Relaxed crystal structures

TbPd2Cu3 (P6/mmm), relaxed in r2SCAN:
{"group": "P6/mmm", "cell": {"a": 5.051, "c": 4.276}, "sites": [["Tb", "1a", 0, 0, 0], ["Pd", "2c", "1/3", "2/3", 0], ["Cu", "3g", 0.5, 0, 0.5]]}

PrPd2Ga3 (P6/mmm), relaxed in r2SCAN:
{"group": "P6/mmm", "cell": {"a": 5.412, "c": 4.265}, "sites": [["Pr", "1a", 0, 0, 0], ["Pd", "2c", "1/3", "2/3", 0], ["Ga", "3g", 0.5, 0, 0.5]]}

YAu2Zn3 (P6/mmm), relaxed in r2SCAN:
{"group": "P6/mmm", "cell": {"a": 5.29, "c": 4.427}, "sites": [["Y", "1a", 0, 0, 0], ["Au", "2c", "1/3", "2/3", 0], ["Zn", "3g", 0.5, 0, 0.5]]}

LaAu2Zn3 (P6/mmm), relaxed in r2SCAN:
{"group": "P6/mmm", "cell": {"a": 5.478, "c": 4.424}, "sites": [["La", "1a", 0, 0, 0], ["Au", "2c", "1/3", "2/3", 0], ["Zn", "3g", 0.5, 0, 0.5]]}

LaAg2Zn3 (P6/mmm), relaxed in r2SCAN:
{"group": "P6/mmm", "cell": {"a": 5.455, "c": 4.467}, "sites": [["La", "1a", 0, 0, 0], ["Ag", "2c", "1/3", "2/3", 0], ["Zn", "3g", 0.5, 0, 0.5]]}
